Relaxed structures: Pmmn CuTe(001) on Fm-3m KBr(100)

8 cells of CuTe(001) on 5 of KBr(100), with [100] along [001]; the film is strained by +2.7% and +2.4% in the plane and −3.2% along its normal. The learned potential PET-MAD placed the film on the substrate, for up to three pairs of terminations. DFT then relaxed up to 6 Å on each side of the interface, with the rest of the substrate held and the rest of the film rigid, and the same atoms of each slab alone.

The interface (30 Br, 32 Cu, 30 K and 32 Te atoms), relaxed in r2SCAN+rVV10:
124
Lattice="4.6282 4.6282 0 -13.8845 9.2563 0 0 0 44.8" pbc="T T F"
K -2.313 2.314 7.28
K 2.315 2.314 7.28
Br -4.628 4.626 7.263
Br 0 4.626 7.263
Br 4.628 4.626 7.263
K -6.941 6.942 7.28
K -2.313 6.942 7.28
Br -9.256 9.254 7.263
Br -4.628 9.254 7.263
K -6.941 11.57 7.28
Br -2.319 2.313 10.545
Br 2.309 2.313 10.545
K -4.617 4.636 10.534
K 0.012 4.636 10.534
Br -6.947 6.941 10.545
Br -2.319 6.941 10.545
K -13.873 9.264 10.534
K -9.245 9.264 10.534
K -4.617 9.264 10.534
Br -6.947 11.569 10.545
Br 0 0 13.815
K -2.314 2.314 13.815
K 2.314 2.314 13.815
Br -4.628 4.628 13.815
Br 0 4.628 13.815
K -6.942 6.942 13.815
K -2.314 6.942 13.815
Br -9.256 9.256 13.815
Br -4.628 9.256 13.815
K -6.942 11.57 13.815
K 0 0 17.087
Br -2.314 2.314 17.087
Br 2.314 2.314 17.087
K -4.628 4.628 17.087
K 0 4.628 17.087
Br -6.942 6.942 17.087
Br -2.314 6.942 17.087
K -9.256 9.256 17.087
K -4.628 9.256 17.087
Br -6.942 11.57 17.087
K -2.309 2.317 20.346
Br -4.626 4.633 20.325
Br 0.008 4.629 20.348
K -6.942 6.947 20.35
K -2.311 6.946 20.321
K 2.318 2.318 20.394
Br -13.879 9.257 20.394
Br -9.258 9.261 20.397
Br -4.631 9.263 20.351
K -6.942 11.573 20.396
Br -2.308 6.947 23.53
Br -2.332 2.343 23.583
K -4.623 4.634 23.557
K -0.008 4.648 23.597
Br -6.916 6.923 23.591
K -4.612 9.248 23.602
K -0.005 0.013 23.678
Br 2.299 2.337 23.689
K -9.247 9.252 23.684
Br -6.925 11.558 23.695
Te -0.579 2.916 27.094
Te 1.726 5.223 27.094
Te -3.49 5.808 27.097
Te -8.702 6.395 27.093
Te -1.164 8.132 27.098
Te -6.38 8.715 27.094
Te -11.583 9.283 27.091
Te -9.269 11.597 27.09
Cu 0.859 1.47 28.704
Cu 3.173 3.784 28.704
Cu -2.033 4.363 28.698
Cu -7.248 4.949 28.698
Cu 0.28 6.677 28.699
Cu -4.934 7.263 28.699
Cu -10.142 7.838 28.705
Cu -7.825 10.156 28.704
Cu -1.747 1.761 29.199
Cu 0.571 4.074 29.198
Cu -4.639 4.657 29.199
Cu -2.328 6.968 29.2
Cu -7.535 7.549 29.198
Cu -5.223 9.865 29.198
Cu -10.428 10.442 29.198
Cu -8.11 12.753 29.198
Te -0.3 0.315 30.803
Te 2.014 2.629 30.809
Te -3.192 3.207 30.803
Te -0.879 5.523 30.801
Te -6.09 6.103 30.804
Te -3.774 8.417 30.801
Te -8.981 8.995 30.802
Te -6.667 11.309 30.811
Te -0.602 2.929 33.941
Te 1.712 5.244 33.941
Te -3.495 5.822 33.941
Te -8.701 6.401 33.941
Te -1.181 8.136 33.941
Te -6.387 8.715 33.941
Te -11.594 9.293 33.941
Te -9.28 11.607 33.941
Cu 0.856 1.491 35.555
Cu 3.17 3.805 35.555
Cu -2.036 4.384 35.555
Cu -7.243 4.962 35.555
Cu 0.278 6.698 35.555
Cu -4.929 7.277 35.555
Cu -10.136 7.855 35.555
Cu -7.821 10.169 35.555
Cu -1.754 1.773 36.05
Cu 0.56 4.087 36.05
Cu -4.647 4.666 36.05
Cu -2.333 6.98 36.05
Cu -7.54 7.558 36.05
Cu -5.225 9.872 36.05
Cu -10.432 10.451 36.05
Cu -8.118 12.765 36.05
Te -0.313 0.326 37.673
Te 2.001 2.64 37.673
Te -3.206 3.219 37.673
Te -0.892 5.533 37.673
Te -6.098 6.111 37.673
Te -3.784 8.425 37.673
Te -8.991 9.004 37.673
Te -6.677 11.318 37.673

The strained slab of Pmmn CuTe(001) alone (32 Cu and 32 Te atoms), relaxed in r2SCAN+rVV10:
64
Lattice="4.6282 4.6282 0 -13.8845 9.2563 0 0 0 24" pbc="T T F"
Te -0.602 2.937 6.753
Te 1.712 5.251 6.753
Te -3.495 5.83 6.753
Te -8.701 6.408 6.753
Te -1.18 8.144 6.753
Te -6.387 8.722 6.753
Te -11.594 9.301 6.753
Te -9.28 11.615 6.753
Cu 0.844 1.491 8.359
Cu 3.158 3.805 8.359
Cu -2.048 4.383 8.359
Cu -7.255 4.962 8.359
Cu 0.266 6.697 8.359
Cu -4.941 7.276 8.359
Cu -10.148 7.854 8.359
Cu -7.834 10.168 8.359
Cu -1.759 1.78 8.857
Cu 0.555 4.094 8.857
Cu -4.652 4.672 8.857
Cu -2.338 6.987 8.857
Cu -7.544 7.565 8.857
Cu -5.23 9.879 8.857
Cu -10.437 10.458 8.857
Cu -8.123 12.772 8.857
Te -0.313 0.334 10.457
Te 2.001 2.648 10.457
Te -3.205 3.226 10.457
Te -0.891 5.54 10.457
Te -6.098 6.119 10.457
Te -3.784 8.433 10.457
Te -8.991 9.011 10.457
Te -6.676 11.326 10.457
Te -0.606 2.936 13.492
Te 1.708 5.25 13.492
Te -3.499 5.828 13.492
Te -8.706 6.407 13.492
Te -1.185 8.142 13.492
Te -6.392 8.721 13.492
Te -11.598 9.299 13.492
Te -9.284 11.614 13.492
Cu 0.852 1.498 15.107
Cu 3.166 3.812 15.107
Cu -2.04 4.39 15.107
Cu -7.247 4.969 15.107
Cu 0.274 6.704 15.107
Cu -4.933 7.283 15.107
Cu -10.14 7.861 15.107
Cu -7.826 10.175 15.107
Cu -1.759 1.779 15.602
Cu 0.556 4.093 15.602
Cu -4.651 4.672 15.602
Cu -2.337 6.986 15.602
Cu -7.544 7.564 15.602
Cu -5.23 9.878 15.602
Cu -10.436 10.457 15.602
Cu -8.122 12.771 15.602
Te -0.317 0.333 17.225
Te 1.997 2.647 17.225
Te -3.21 3.225 17.225
Te -0.896 5.539 17.225
Te -6.102 6.118 17.225
Te -3.788 8.432 17.225
Te -8.995 9.01 17.225
Te -6.681 11.324 17.225
